Relaxed surfaces of CuGa2AsSe2 (I-4m2)

Miller indices refer to the conventional cell with roughly a = 4.0 Å, c = 17.0 Å. A slab's termination, or an adsorbate's site, needn't be the most stable one. Unless it was free, the lattice is the bulk crystal's, which may come from another functional.

A (001) slab (2 As, 2 Cu, 4 Ga and 4 Se atoms), relaxed in r2SCAN+rVV10 with the first 5 atoms held:
12
Lattice="3.9469 0 0 0 3.9469 0 0 0 29.6357" pbc="T T F"
Ga 0 0 12.694
Se 1.973 0 14.144
Cu 1.973 1.973 15.492
Se 0 1.973 16.84
Ga 0 0 18.29
Cu 0 0 7.293
Se 1.973 0 8.281
Ga 1.973 1.973 9.833
As 0 1.973 11.229
As 1.973 0 19.672
Ga 1.973 1.973 21.149
Se 0 1.973 22.531
